Relaxed surfaces of PbWO4 (P21/c)

Miller indices refer to the conventional cell with roughly a = 5.6 Å, b = 5.0 Å, c = 13.6 Å, beta = 107.6°. A slab's termination, or an adsorbate's site, needn't be the most stable one. Unless it was free, the lattice is the bulk crystal's, which may come from another functional.

A (001) slab (16 O, 4 Pb and 4 W atoms), relaxed in r2SCAN+rVV10:
24
Lattice="4.9413 0 0 0 5.5555 0 0 0 26.0674" pbc="T T F"
O 2.005 5.156 7.352
Pb 3.317 1.696 8.039
O 0.573 2.931 8.079
W 1.235 4.434 8.747
O 4.67 0.009 8.939
O 2.717 3.533 9.625
O 2.286 0.426 9.929
O 0.301 3.959 10.691
W 3.722 5.049 10.805
O 4.357 0.944 11.627
Pb 1.522 2.284 11.744
O 2.942 4.311 12.24
O 0.472 3.241 13.827
Pb 3.993 5.269 14.323
O 1.887 1.054 14.441
W 1.252 2.503 15.262
O 2.772 3.594 15.377
O 4.757 1.571 16.138
O 0.246 4.019 16.443
O 2.199 1.989 17.129
W 3.705 3.119 17.32
Pb 0.847 0.301 18.028
O 3.043 4.622 17.989
O 4.476 2.397 18.715

A (110) slab (48 O, 12 Pb and 12 W atoms), relaxed in r2SCAN+rVV10:
72
Lattice="7.4351 0 0 -2.9847 13.1996 0 0 0 24.508" pbc="T T F"
O -0.024 0.744 7.071
O 4.743 9.553 7.309
O 2.298 5.239 7.518
O 4.712 0.389 7.77
O -0.839 7.551 7.831
O 5.369 2.953 7.943
Pb 2.986 2.504 8.174
W 6.511 1.553 8.317
W 5.024 8.208 8.399
O 3.083 7.808 8.5
Pb 1.164 9.077 8.583
O -0.093 11.634 8.65
Pb -0.677 5.035 8.717
O 4.749 6.194 8.876
W 2.843 5.848 9.046
O 2.496 11.079 9.003
Pb -2.535 11.534 9.045
O 0.354 2.55 9.106
W 1.359 12.489 9.175
O 6.242 0.391 9.756
O 3.159 4.202 9.81
O 1.212 6.374 9.795
O 3.384 1.009 9.893
O -2.007 9.12 9.883
O 1.452 8.864 10.899
O 6.41 4.508 11.148
O 1.2 12.314 11.112
O 3.295 6.671 11.158
O -1.617 12.761 11.211
W 3.188 0.755 11.819
Pb -0.355 1.786 11.757
W 1.676 7.29 11.786
O 2.038 2.148 11.951
O 4.002 10.855 12.045
O -0.246 7.08 12.057
Pb 3.444 4.173 12.236
Pb 5.157 8.284 12.272
O 4.6 1.602 12.463
O 1.412 5.377 12.451
O -0.872 10.309 12.557
W -0.51 5.167 12.722
W -2.021 11.702 12.689
Pb 1.521 10.671 12.752
O 5.307 5.786 13.35
O -0.202 12.896 13.297
O 7.401 0.143 13.396
O 2.191 7.949 13.36
O -0.285 3.593 13.609
O 3.173 3.337 14.625
O -2.217 11.448 14.615
O -0.046 6.083 14.713
O 5.443 8.255 14.698
O 2.36 12.066 14.752
W 4.258 13.167 15.333
O 0.813 9.907 15.402
Pb 3.702 0.923 15.463
O 6.106 1.378 15.505
W 5.759 6.61 15.462
O 3.852 6.263 15.632
Pb 1.843 7.422 15.791
O 1.26 0.823 15.858
Pb 0.003 3.38 15.925
O 5.519 4.649 16.008
W 3.578 4.249 16.109
W 2.091 10.904 16.191
Pb -1.819 9.953 16.334
O 3.232 9.504 16.565
O 2.005 4.906 16.677
O 3.889 12.068 16.738
O -1.131 7.218 16.99
O 3.859 2.904 17.199
O 1.19 11.713 17.437

A (100) slab (48 O, 12 Pb and 12 W atoms), relaxed in r2SCAN+rVV10:
72
Lattice="4.9413 0 0 0 13.5329 0 0 0 29.744" pbc="T T F"
O 2.02 0.49 7.383
O 0.451 7.257 7.383
Pb 1.547 3.316 7.999
Pb 0.924 10.083 7.999
O 2.631 5.769 8.369
O 4.781 12.535 8.369
W 1.294 0.007 8.867
W 1.177 6.774 8.867
O 0.272 4.899 9.037
O 2.199 11.666 9.037
O 0.605 1.655 9.333
O 1.866 8.422 9.333
O 2.977 3.489 9.738
O 4.435 10.255 9.738
O 2.807 0.166 10.127
O 4.605 6.932 10.127
W 3.67 5.141 10.211
W 3.742 11.907 10.211
O 2.235 6.115 10.844
O 0.236 12.882 10.844
Pb 4.04 1.776 11.307
Pb 3.372 8.542 11.307
O 4.308 4.58 11.769
O 3.104 11.347 11.769
O 1.9 2.135 12.676
O 0.57 8.901 12.676
Pb 1.516 4.978 13.122
Pb 0.955 11.745 13.122
O 4.722 0.669 13.652
O 2.69 7.435 13.652
W 1.242 1.672 14.256
O 0.288 6.562 14.313
W 1.229 8.439 14.256
O 2.182 13.329 14.313
O 0.525 3.279 14.658
O 1.946 10.045 14.658
O 2.996 5.127 15.086
O 4.416 11.894 15.086
O 2.759 1.844 15.431
O 4.653 8.61 15.431
W 3.713 6.734 15.488
W 3.7 13.5 15.488
O 0.22 0.971 16.092
O 2.251 7.737 16.092
Pb 3.986 3.428 16.622
Pb 3.426 10.194 16.622
O 4.371 6.272 17.068
O 3.041 13.038 17.068
O 1.837 3.826 17.975
O 0.634 10.593 17.975
Pb 1.569 6.63 18.437
Pb 0.901 13.397 18.437
O 4.706 2.291 18.9
O 2.706 9.057 18.9
W 1.199 3.265 19.533
W 1.272 10.032 19.533
O 2.134 1.474 19.617
O 0.337 8.24 19.617
O 0.507 4.918 20.006
O 1.964 11.684 20.006
O 3.075 6.751 20.411
O 4.337 13.517 20.411
O 2.743 3.507 20.707
O 4.669 10.273 20.707
W 3.647 1.632 20.877
W 3.765 8.399 20.877
O 0.161 2.637 21.375
O 2.31 9.404 21.375
Pb 4.017 5.09 21.745
Pb 3.395 11.856 21.745
O 2.921 1.15 22.361
O 4.491 7.916 22.361

A (10-2) slab (48 O, 12 Pb and 12 W atoms), relaxed in r2SCAN+rVV10:
72
Lattice="4.9413 0 0 0 14.759 0 0 0 28.0079" pbc="T T F"
O 2.939 1.536 7.279
O 4.473 8.915 7.279
Pb 3.543 6.385 7.757
Pb 3.869 13.764 7.757
O 0.243 3.067 7.995
O 2.227 10.446 7.995
O 2.772 4.194 8.374
O 4.64 11.574 8.374
W 3.67 2.308 8.65
W 3.742 9.687 8.65
O 0.505 5.733 8.741
O 1.965 13.113 8.741
O 4.268 0.693 9.403
O 3.144 8.072 9.403
W 1.212 4.204 9.523
W 1.259 11.584 9.523
O 2.215 2.471 9.969
O 0.255 9.851 9.969
O 4.723 3.398 10.402
O 2.689 10.778 10.402
Pb 1.407 0.213 10.807
Pb 1.064 7.592 10.807
O 1.901 5.115 10.893
O 0.57 12.495 10.893
Pb 3.495 3.785 12.336
O 4.433 6.236 12.282
Pb 3.917 11.164 12.336
O 2.979 13.616 12.282
O 0.258 0.442 12.842
O 2.213 7.821 12.842
O 2.701 1.479 13.097
O 4.711 8.859 13.097
O 0.599 3.169 13.539
O 1.872 10.549 13.539
W 3.717 7.054 13.693
W 3.695 14.434 13.693
W 1.246 1.691 14.315
W 1.225 9.07 14.315
O 3.069 5.575 14.469
O 4.343 12.955 14.469
O 0.231 7.266 14.911
O 2.24 14.645 14.911
O 4.683 0.924 15.166
O 2.729 8.303 15.166
O 1.962 2.508 15.726
Pb 1.025 4.96 15.672
O 0.509 9.888 15.726
Pb 1.446 12.339 15.672
O 4.371 3.63 17.115
O 3.041 11.009 17.115
Pb 3.535 1.153 17.201
Pb 3.877 8.532 17.201
O 2.252 5.346 17.605
O 0.219 12.726 17.605
O 4.686 6.273 18.039
O 2.726 13.653 18.039
W 3.683 4.541 18.484
W 3.729 11.92 18.484
O 0.674 0.672 18.605
O 1.797 8.052 18.605
O 2.976 3.011 19.267
O 4.436 10.391 19.267
W 1.199 6.437 19.358
W 1.271 13.816 19.358
O 0.302 4.551 19.634
O 2.169 11.93 19.634
O 2.714 5.678 20.013
O 4.698 13.057 20.013
Pb 1.072 2.36 20.251
Pb 1.399 9.74 20.251
O 0.469 7.209 20.729
O 2.002 14.588 20.729

A (11-1) slab (48 O, 12 Pb and 12 W atoms), relaxed in r2SCAN+rVV10:
72
Lattice="7.4351 0 0 1.1664 12.9715 0 0 0 27.6731" pbc="T T F"
O 1.525 8.553 8.121
O 4.664 11.067 8.529
O 7.246 12.756 8.509
Pb 1.712 11.1 9.235
O 3.379 6.86 9.307
O 3.574 0.694 9.407
W 5.902 12 9.383
O 6.52 4.615 9.553
W 1.797 7.683 9.606
Pb 5.434 8.654 9.596
O 7.306 7.355 9.874
O 6.941 10.528 9.89
O 1.513 5.872 10.649
Pb 3.561 4.81 10.7
O 2.227 9.034 10.701
O 1.941 2.405 10.899
W 7.041 5.587 10.888
Pb 7.015 2.102 10.966
O 2.526 12.619 11.005
W 3.184 1.144 11.166
O 5.605 12.38 11.238
O 5.383 6.288 11.425
O 4.519 2.217 11.626
O 5.614 8.988 11.9
O 7.26 4.189 12.066
O 8.209 11.177 12.597
O 7.449 6.922 12.695
W 2.232 12.168 12.819
O 2.767 0.499 12.908
O 7.403 0.983 12.951
W 5.834 7.692 13.147
O 3.34 10.781 13.102
O 3.146 4.843 13.157
Pb 5.813 11.231 13.218
Pb 1.892 8.793 13.271
O 3.91 7.55 13.41
O 5.558 6.012 14.263
Pb 7.576 4.769 14.402
Pb 3.656 2.331 14.455
W 3.634 5.87 14.526
O 6.322 8.719 14.516
O 6.129 2.781 14.571
O 2.066 12.58 14.722
O 5.535 0.091 14.765
W 7.237 1.394 14.854
O 2.02 6.64 14.978
O 1.26 2.385 15.076
O 2.209 9.373 15.607
O 3.855 4.574 15.773
O 4.949 11.345 16.047
O 4.085 7.274 16.248
O 3.863 1.182 16.435
W 6.285 12.418 16.507
O 6.943 0.943 16.668
Pb 2.454 11.46 16.707
W 2.427 7.975 16.785
O 7.528 11.157 16.774
O 7.242 4.528 16.972
O 7.956 7.69 17.024
Pb 5.908 8.752 16.973
O 2.527 3.034 17.783
O 2.163 6.207 17.799
Pb 4.035 4.908 18.077
W 7.671 5.879 18.067
O 2.948 8.947 18.12
W 3.567 1.562 18.29
O 5.895 12.868 18.266
Pb 0.321 2.462 18.438
O 6.089 6.702 18.366
O 4.804 2.495 19.144
O 2.223 0.806 19.164
O 0.509 5.009 19.552

A (21-1) slab (80 O, 20 Pb and 20 W atoms), relaxed in r2SCAN+rVV10:
120
Lattice="11.3371 0 0 5.0723 12.9734 0 0 0 29.1491" pbc="T T F"
O 13.638 11.945 7.584
O 3.596 4.918 8.371
O 6.122 8.986 8.513
Pb 13.727 8.972 8.795
W 14.187 12.422 9.145
O 10.736 0.183 9.173
O 8.066 1.127 9.295
O 4.05 7.568 9.377
Pb 3.825 2.259 9.528
O 14.813 10.716 9.694
O 7.564 6.968 9.778
W 5.964 7.802 9.795
O 10.484 12.936 9.821
W 3.472 5.647 9.929
O 13.135 6.374 10.01
Pb 5.862 11.201 10.004
O 8.327 11.164 10.217
O 5.891 2.512 10.381
O 5.363 5.915 10.42
W 6.979 1.094 10.835
O 10.312 4.529 10.778
O 13.082 12.285 10.796
O 3.343 4.067 10.892
Pb 7.24 4.705 10.953
Pb 9.238 8.558 11.041
O 13.056 8.87 10.975
W 9.577 12.023 11.13
O 6.039 8.87 11.227
O 3.353 0.819 11.27
O 10.575 10.551 11.484
O 11.002 7.187 11.665
Pb 10.574 1.93 11.879
O 8.018 2.008 11.959
O 3.292 6.606 12.028
W 12.93 7.335 11.968
O 6 12.523 12.127
O 6.05 0.186 12.221
W 10.454 5.323 12.312
O 8.732 6.053 12.435
Pb 12.755 10.849 12.543
O 12.367 5.482 12.629
O 1.499 2.211 12.706
O 15.248 10.833 12.768
O 8.741 12.047 12.9
W 2.591 0.807 13.055
O 6.141 4.394 13.185
O 10.343 3.802 13.331
Pb 2.927 4.295 13.303
O 8.86 8.644 13.331
Pb 4.814 8.285 13.432
O 12.998 8.156 13.537
W 5.18 11.72 13.623
O 10.379 0.551 13.735
O 3.789 1.708 13.994
O 6.748 7.039 14.036
O 6.212 10.291 13.974
Pb 6.356 1.66 14.286
O 10.334 6.407 14.35
W 8.652 7.172 14.384
O 6.819 12.9 14.474
O 13.078 12.453 14.675
W 6.172 5.207 14.765
O 4.491 5.973 14.799
Pb 8.468 10.72 14.863
O 8.076 5.34 15.113
O 8.613 2.088 15.176
O 11.036 10.672 15.155
O 15.782 11.829 15.415
W 9.645 0.659 15.526
O 1.826 4.223 15.612
Pb 10.011 4.094 15.718
O 5.964 3.736 15.818
Pb 11.897 8.084 15.847
O 4.481 8.577 15.818
O 8.683 7.985 15.964
W 12.233 11.572 16.094
O 6.083 0.333 16.249
O 10.913 1.546 16.381
O 13.325 10.168 16.443
O 13.794 6.897 16.52
Pb 2.07 1.53 16.606
O 6.092 6.326 16.714
W 4.371 7.057 16.837
O 8.775 12.194 16.928
O 13.896 12.83 17.022
O 11.532 5.773 17.121
W 13.232 5.044 17.181
O 6.806 10.372 17.191
Pb 4.251 10.449 17.27
O 3.822 5.193 17.484
O 4.25 1.828 17.665
O 8.785 3.51 17.922
O 11.472 11.56 17.88
W 5.247 0.357 18.019
Pb 5.586 3.822 18.108
O 1.769 3.509 18.174
Pb 7.584 7.675 18.196
O 11.481 8.312 18.257
W 7.845 11.286 18.314
O 1.742 0.094 18.353
O 4.512 7.851 18.371
O 9.461 6.464 18.729
O 8.933 9.867 18.768
O 6.497 1.216 18.932
Pb 8.963 1.179 19.145
O 13.027 6.006 19.14
W 11.353 6.732 19.22
O 9.413 12.417 19.328
W 8.861 4.577 19.354
O 7.26 5.412 19.371
O 11.348 1.663 19.456
Pb 11 10.121 19.622
O 10.774 4.811 19.772
O 6.758 11.252 19.854
O 15.426 12.196 19.976
W 5.71 12.931 20.004
Pb 12.434 3.408 20.354
O 8.702 3.393 20.636
O 11.228 7.461 20.778
O 1.186 0.434 21.565

A (012) slab (96 O, 24 Pb and 24 W atoms), relaxed in r2SCAN+rVV10:
144
Lattice="5.5555 0 0 3.122 32.5484 0 0 0 26.6251" pbc="T T F"
O 6.278 12.925 7.2
O 7.832 29.196 7.193
O 2.328 5.231 7.745
O 3.903 21.5 7.748
Pb 6.055 6.652 7.763
Pb 7.627 22.919 7.764
Pb 4.076 14.759 8.136
Pb 5.632 31.032 8.13
O 3.78 0.628 8.33
O 5.348 16.899 8.336
O 4.753 9.052 8.582
O 1.606 10.688 8.606
O 6.32 25.319 8.577
O 3.168 26.962 8.601
W 8.184 28.822 8.843
O 1.984 2.87 8.888
W 6.627 12.55 8.85
O 3.555 19.141 8.893
O 4.703 5.461 9.141
O 6.275 21.733 9.148
W 3.134 4.487 9.18
W 4.707 20.758 9.185
O 1.446 7.949 9.387
O 2.674 13.191 9.381
O 3.016 24.223 9.383
O 4.231 29.466 9.372
O 1.548 0.1 9.628
W 2.87 1.369 9.635
W 6.044 9.529 9.641
O 5.62 13.989 9.563
O 3.116 16.374 9.635
W 4.44 17.641 9.641
W 7.608 25.8 9.637
O 7.175 30.26 9.557
O 4.183 2.995 9.825
O 5.754 19.266 9.83
O 5.431 11.476 9.995
O 6.991 27.746 9.989
O 2.335 5.2 10.572
O 3.905 21.472 10.575
Pb 3.307 7.575 10.992
Pb 4.871 23.847 10.995
O 3.88 0.694 11.113
O 5.45 16.966 11.119
O 5.181 9.231 11.282
O 2.039 9.872 11.279
Pb 6.953 15.26 11.282
O 6.746 25.501 11.278
O 3.602 26.147 11.278
Pb 8.505 31.536 11.276
O 1.972 2.183 11.488
Pb 5.817 3.824 11.453
O 3.544 18.456 11.493
Pb 7.388 20.097 11.459
Pb 3.927 11.88 11.638
Pb 5.488 28.155 11.631
O 5.021 14.008 12.361
O 6.575 30.284 12.357
O 4.738 6.182 12.612
O 6.302 22.454 12.613
O 1.677 7.665 12.67
O 3.238 23.94 12.672
W 3.015 1.534 12.909
W 1.077 9.679 12.881
O 3.187 16.204 12.917
W 4.585 17.807 12.915
W 2.638 25.952 12.878
O 4.738 32.479 12.911
O 4.408 2.666 13.027
O 5.714 11.221 13.042
O 5.977 18.94 13.035
O 7.27 27.493 13.038
O 1.403 5.053 13.583
O 2.709 13.608 13.598
O 2.968 21.33 13.587
O 4.261 29.882 13.59
O 3.93 0.07 13.708
W 6.04 6.595 13.745
W 4.102 14.74 13.716
O 5.501 16.343 13.714
W 7.6 22.87 13.747
W 5.653 31.016 13.71
O 5.44 8.609 13.955
O 2.378 10.092 14.013
O 7 24.882 13.953
O 3.937 26.369 14.012
O 2.095 2.266 14.264
O 3.663 18.539 14.268
Pb 3.189 4.394 14.988
Pb 4.751 20.668 14.994
O 5.144 14.091 15.137
O 6.695 30.366 15.132
Pb 1.3 12.45 15.172
Pb 2.851 28.726 15.166
Pb 0.164 1.014 15.343
O 5.077 6.402 15.346
O 1.936 7.043 15.343
Pb 1.733 17.287 15.349
O 6.636 22.676 15.347
O 3.493 23.322 15.347
O 3.236 15.581 15.512
O 4.788 31.857 15.506
Pb 3.809 8.699 15.633
Pb 5.368 24.976 15.63
O 6.333 27.351 16.05
O 4.781 11.074 16.053
O 1.685 4.798 16.63
O 3.247 21.076 16.637
O 2.934 13.279 16.8
O 4.484 29.557 16.795
W 1.073 6.745 16.984
W 4.246 14.905 16.99
O 5.568 16.174 16.997
W 2.63 23.023 16.988
W 5.799 31.181 16.985
O 7.122 32.449 16.99
O 1.497 2.285 17.063
O 3.063 18.563 17.068
O 4.443 3.083 17.244
O 5.671 8.325 17.238
O 7.223 24.6 17.242
O 6.007 19.357 17.253
W 3.983 11.787 17.445
W 5.532 28.065 17.44
O 2.413 10.813 17.484
O 3.963 27.089 17.477
O 5.133 13.405 17.737
O 6.683 29.682 17.732
W 0.49 3.724 17.775
W 2.055 20 17.782
O 5.511 5.586 18.019
O 2.363 7.222 18.044
O 7.071 21.861 18.024
O 3.918 23.504 18.049
O 3.336 15.646 18.295
O 4.89 31.924 18.289
Pb 3.041 1.515 18.49
Pb 4.607 17.791 18.495
Pb 1.062 9.623 18.862
O 4.788 11.043 18.88
Pb 2.612 25.904 18.861
O 6.336 27.322 18.877
O 0.839 3.349 19.425
O 2.406 19.627 19.432

A (110) slab (48 O, 12 Pb and 12 W atoms), relaxed in r2SCAN+rVV10 with the first 26 atoms held:
72
Lattice="7.4351 0 0 -2.9847 13.1996 0 0 0 26.7577" pbc="T T F"
O 2.925 4.229 11.029
O 1.525 8.971 12.112
O 3.272 6.661 12.238
O 1.173 12.238 12.154
O 6.358 4.53 12.301
O -1.669 12.832 12.395
W 3.137 0.754 12.883
Pb 7.041 1.727 12.858
W 1.641 7.353 12.886
O 2.047 2.151 13.181
O -0.228 7.107 13.204
Pb 5.162 8.239 13.283
O 3.981 10.929 13.275
O 4.62 1.528 13.483
Pb 3.439 4.218 13.474
O 1.395 5.35 13.554
O -0.88 10.306 13.577
W -0.475 5.104 13.872
Pb 1.56 10.73 13.9
W -1.97 11.703 13.875
O -0.15 12.825 14.363
O 5.33 5.796 14.52
O 2.244 7.927 14.457
O -0.007 0.22 14.603
O -0.359 3.486 14.646
O -1.759 8.228 15.728
O -0.183 0.908 8.052
O 4.73 9.636 8.452
O 2.242 5.236 8.685
O -0.982 7.481 8.763
O 4.615 0.428 8.88
O 5.253 3.006 9.156
Pb 2.843 2.546 9.327
W 6.391 1.564 9.397
W 4.967 8.205 9.436
O 3.05 7.831 9.549
Pb 1.083 9.005 9.745
O -0.187 11.649 9.737
Pb -0.761 5.003 9.861
O 4.673 6.159 10.016
O 2.412 11.036 9.98
O 0.263 2.52 10.214
W 2.791 5.858 10.213
W 1.304 12.448 10.247
Pb -2.591 11.487 10.275
O 6.208 0.311 10.792
O 1.159 6.547 10.893
O 3.287 0.991 10.997
O -1.957 9.015 10.955
O 3.123 3.443 15.802
O -2.121 11.466 15.761
O 0.008 5.91 15.865
O 2.394 12.147 15.966
W 7.297 0.009 16.511
Pb 3.757 0.97 16.483
W 5.81 6.599 16.545
O 0.904 9.937 16.544
O 3.928 6.298 16.742
O 6.19 1.421 16.778
Pb 1.927 7.454 16.897
O 1.354 0.808 17.021
Pb 0.084 3.452 17.013
O 5.552 4.626 17.209
W 3.635 4.252 17.322
Pb -1.677 9.911 17.431
W 2.211 10.893 17.361
O 3.349 9.451 17.602
O 3.986 12.029 17.878
O 2.149 4.976 17.994
O -1.075 7.221 18.073
O 3.871 2.821 18.306
O 1.349 11.549 18.705

A (11-2) slab (48 O, 12 Pb and 12 W atoms), relaxed in r2SCAN+rVV10 with the first 26 atoms held:
72
Lattice="7.4351 0 0 -2.1176 13.7678 0 0 0 26.8208" pbc="T T F"
O 3.074 5.506 11.652
O -1.04 9.53 11.701
O 5.546 6.863 12.287
O -0.007 1.78 12.408
O 2.835 1.148 12.516
O 2.392 10.454 12.625
O 4.848 12.732 12.586
W 3.676 6.82 12.687
W -1.103 13.705 12.69
Pb 0.155 5.857 12.814
O 2.046 7.749 12.874
O -0.013 12.36 13.17
Pb 2.428 12.891 13.223
Pb 3.757 3.414 13.598
O 6.198 3.945 13.65
O 4.139 8.555 13.946
Pb -1.406 10.447 14.007
W -0.147 2.599 14.131
W 2.508 9.484 14.134
O 1.336 3.573 14.235
O 3.792 5.851 14.196
O 5.467 1.389 14.305
O 0.874 0.756 14.413
O 0.639 9.442 14.534
O -0.21 6.775 15.12
O 3.111 10.798 15.169
O 3.358 12.94 8.088
O 6.351 4.112 8.31
O 1.18 5.698 8.767
O 3.298 0.467 9.077
O 5.749 9.162 9.147
O 0.887 11.459 9.131
Pb 3.18 4.711 9.428
W -0.5 5.376 9.358
O 5.393 6.434 9.437
W 2.321 12.52 9.407
Pb -1.557 11.422 9.822
O 1.92 2.696 10.139
O 3.399 11.202 10.142
Pb 6.893 2.112 10.179
W 3.094 1.397 10.638
O 0.008 7.239 10.587
W 5.84 8.175 10.624
Pb 2.018 9.327 10.575
O 4.485 2.534 10.706
O 1.323 0.09 10.842
O -0.365 4.398 10.867
O 2.395 13.539 11.031
O 3.947 8.144 11.057
O 3.789 2.765 15.79
O 2.238 8.16 15.764
O 6.979 2.447 15.979
O -0.885 11.907 15.954
O 3.817 0.003 16.115
W 5.208 1.14 16.183
Pb 4.167 6.978 16.246
W 0.344 8.13 16.197
O -1.258 9.066 16.234
Pb 1.409 0.424 16.641
O 2.786 5.102 16.679
O 4.264 13.608 16.682
Pb 0.306 4.882 16.999
W 3.864 3.784 17.414
O 0.791 9.871 17.384
Pb 3.004 11.594 17.393
W -0.75 10.928 17.463
O 5.004 2.07 17.744
O 5.298 4.846 17.69
O 0.435 7.143 17.674
O 5.004 10.607 18.054
O -0.167 12.192 18.51
O 2.826 3.364 18.733

A (11-2) slab (80 O, 20 Pb and 20 W atoms), relaxed in r2SCAN+rVV10 with the first 26 atoms held:
120
Lattice="7.4351 0 0 -2.1176 13.7678 0 0 0 33.7558" pbc="T T F"
O -0.21 6.775 15.12
O 3.111 10.798 15.169
O 2.262 8.131 15.754
O 4.144 3.049 15.876
O 6.986 2.416 15.983
O 3.682 0.232 16.054
O -0.892 11.722 16.093
W 5.165 1.206 16.157
W 0.392 8.089 16.154
Pb 4.307 7.126 16.282
O -1.238 9.018 16.342
O 4.138 13.628 16.638
Pb 1.261 0.391 16.69
Pb 0.473 4.682 17.066
O 2.914 5.213 17.118
O 0.855 9.824 17.414
Pb 2.745 11.715 17.474
W 4.004 3.867 17.598
W -0.776 10.752 17.601
O 5.487 4.841 17.702
O 0.508 7.119 17.663
O 2.183 2.657 17.772
O 5.025 2.025 17.88
O 4.79 10.71 18.001
O 3.941 8.043 18.587
O -0.173 12.067 18.636
O 3.556 13.029 8.264
O 6.458 4.154 8.358
O 1.264 5.769 8.835
O 5.829 9.126 8.995
O 3.333 0.43 9.103
O 1.043 11.476 9.259
Pb 3.343 4.796 9.394
W -0.406 5.419 9.416
O 5.444 6.438 9.471
W 2.5 12.541 9.55
Pb -1.363 11.519 9.684
O 1.879 2.671 10.051
Pb 6.872 2.136 10.191
O 3.536 11.22 10.26
W 5.864 8.266 10.527
W 3.075 1.443 10.579
O 4.443 2.618 10.646
O 0.033 7.322 10.601
Pb 2.026 9.33 10.587
O 1.309 0.043 10.852
O -0.292 4.441 10.923
O 4.019 8.189 10.996
O 2.55 13.649 11.079
O -1.05 9.75 11.48
O 3.234 5.544 11.564
O -0.027 1.766 12.425
O 5.623 7.002 12.382
O 2.809 1.21 12.451
O 2.313 10.438 12.634
W 3.779 6.868 12.671
O 4.93 12.705 12.74
W -1.03 13.709 12.722
O 2.12 7.771 12.824
Pb 0.215 5.946 12.868
O 0.078 12.378 13.182
Pb 2.559 12.97 13.277
Pb 3.76 3.407 13.577
O 6.202 3.957 13.681
O 4.153 8.58 13.946
Pb -1.369 10.466 13.919
W -0.132 2.619 14.129
W 2.506 9.48 14.147
O 1.348 3.597 14.224
O 3.792 5.867 14.156
O 5.467 1.386 14.301
O 0.953 0.802 14.424
O 0.636 9.41 14.523
O -1.019 9.431 19.233
O 0.781 4.271 19.332
O 0.386 1.477 19.532
O 3.702 3.688 19.455
W 1.866 2.454 19.627
W 4.546 9.362 19.609
O 3.259 12.974 19.6
Pb 0.985 8.375 19.837
O 2.898 10.262 19.81
O 2.967 1.116 20.074
Pb 5.409 1.666 20.179
Pb 4.493 5.872 20.479
O -0.462 6.464 20.573
O 4.931 11.07 20.932
Pb -0.599 12.895 20.888
W 0.646 5.133 21.034
O 2.122 6.136 21.016
O 4.739 8.403 21.122
W 3.272 11.973 21.085
O 1.761 3.307 21.33
O 6.36 3.863 21.305
O 1.429 11.839 21.374
O 3.818 13.297 22.192
O 0.667 9.091 22.276
O 4.502 5.192 22.676
O 2.026 0.632 22.833
O 3.033 10.652 22.759
O 0.425 5.031 22.903
O 4.726 2.455 23.11
W 6.094 3.631 23.177
Pb 5.026 9.511 23.169
W 1.188 10.575 23.229
O -0.417 11.519 23.155
O 3.516 7.621 23.496
Pb 2.297 2.938 23.565
O -0.145 2.402 23.705
Pb 0.98 7.322 24.072
W 4.551 6.3 24.205
O 1.608 12.403 24.285
W 0.022 13.422 24.34
Pb 5.826 0.277 24.362
O 6.008 7.365 24.496
O 5.836 4.644 24.653
O 1.222 9.715 24.76
O -1.648 13.072 24.921
O 2.711 0.919 25.398
O 3.496 5.812 25.492

A (210) slab (80 O, 20 Pb and 20 W atoms), relaxed in r2SCAN+rVV10:
120
Lattice="11.3371 0 0 -1.9574 13.3906 0 0 0 27.4189" pbc="T T F"
O 0.939 6.459 7.394
O 2.6 1.413 8.03
Pb 1.172 3.682 8.036
O -1.552 13.023 8.075
O 5.406 1.403 8.337
Pb -0.409 10.284 8.343
O 3.386 10.606 8.301
O 3.366 3.857 8.591
O 1.369 8.935 8.736
W 0.802 6.946 9.046
O 4.84 8.341 9.017
W 1.638 0.251 9.099
W 4.195 2.295 9.217
O -0.878 7.665 9.209
O 0.727 12.124 9.181
W 3.251 9.131 9.264
O 0.7 2.054 9.641
O 7.602 5.775 9.649
O 2.666 7.163 9.607
O 0.701 5.237 9.749
Pb 4.519 5.821 9.873
Pb 3.085 12.401 10.031
O 9.573 0.756 10.224
Pb 7.794 2.982 10.339
O 3.408 1.14 10.408
O 5.221 3.187 10.412
O 5.493 12.314 10.418
O -0.949 10.003 10.535
Pb 6.493 9.658 10.651
O 0.9 0.01 10.875
O 3.32 9.859 10.894
O 8.299 8.235 10.973
O 10.102 3.186 11.247
W -0.161 1.728 11.346
W 7.744 6.28 11.3
O 0.582 7.603 11.261
W -1.11 8.337 11.298
W 6.777 13.034 11.402
O 7.802 11.535 11.482
O 6.021 6.977 11.555
O 9.654 6.397 11.651
O 7.657 1.359 11.917
O 7.615 4.603 12.032
O 3.384 5.195 12.028
Pb 0.175 5.067 12.15
O 5.304 0.043 12.506
O 1.029 2.43 12.465
Pb -1.305 11.713 12.471
O 10.36 0.586 12.593
O 1.243 11.643 12.633
Pb 3.625 2.359 12.68
O 6.115 9.324 12.92
O -1.066 8.916 12.972
Pb 2.109 8.987 12.97
O 6.035 12.763 13.202
O 4.02 7.628 13.353
O 7.626 6.956 13.499
O 5.879 2.52 13.588
W 6.922 1.044 13.703
W 3.436 5.714 13.727
W 5.944 7.677 13.692
W 2.458 12.346 13.716
O 3.5 10.871 13.831
O 1.754 6.435 13.92
O 5.36 5.762 14.066
O 3.345 0.627 14.217
Pb 7.271 4.404 14.449
O 10.446 4.475 14.447
O 3.264 4.066 14.499
Pb 5.755 11.031 14.739
O 8.136 1.747 14.786
O -0.98 12.804 14.826
Pb 10.685 1.678 14.948
O 4.076 13.348 14.913
O 8.351 10.96 14.954
Pb 9.205 8.323 15.269
O 5.995 8.196 15.391
O 1.765 8.788 15.387
O 1.723 12.032 15.502
O -0.275 6.993 15.767
O 1.577 1.856 15.937
O 3.359 6.414 15.864
W 2.603 0.356 16.017
W 10.49 5.054 16.12
W 1.635 7.11 16.119
W 9.54 11.663 16.073
O 8.798 5.788 16.157
O -0.722 10.204 16.172
O 1.081 5.156 16.446
O 6.06 3.532 16.525
O 8.48 13.381 16.544
Pb 2.887 3.732 16.768
O 10.329 3.388 16.884
O 3.887 1.077 17.001
O 4.159 10.204 17.007
O 5.972 12.25 17.011
Pb 1.586 10.409 17.08
O -0.193 12.635 17.195
Pb 6.295 0.99 17.388
Pb 4.861 7.57 17.546
O 8.679 8.153 17.669
O 6.714 6.228 17.812
O 1.778 7.616 17.77
O 8.68 11.337 17.778
O 8.653 1.267 18.238
W 6.128 4.26 18.155
O 10.258 5.726 18.21
W 5.185 11.096 18.202
W 7.742 13.139 18.32
O 4.54 5.05 18.402
W 8.578 6.445 18.373
O 8.011 4.456 18.683
O 6.014 9.533 18.827
O 5.994 2.784 19.118
Pb 9.789 3.106 19.076
O 3.973 11.987 19.082
O 10.932 0.368 19.344
Pb 8.207 9.709 19.382
O 6.779 11.977 19.389
O 8.441 6.931 20.025
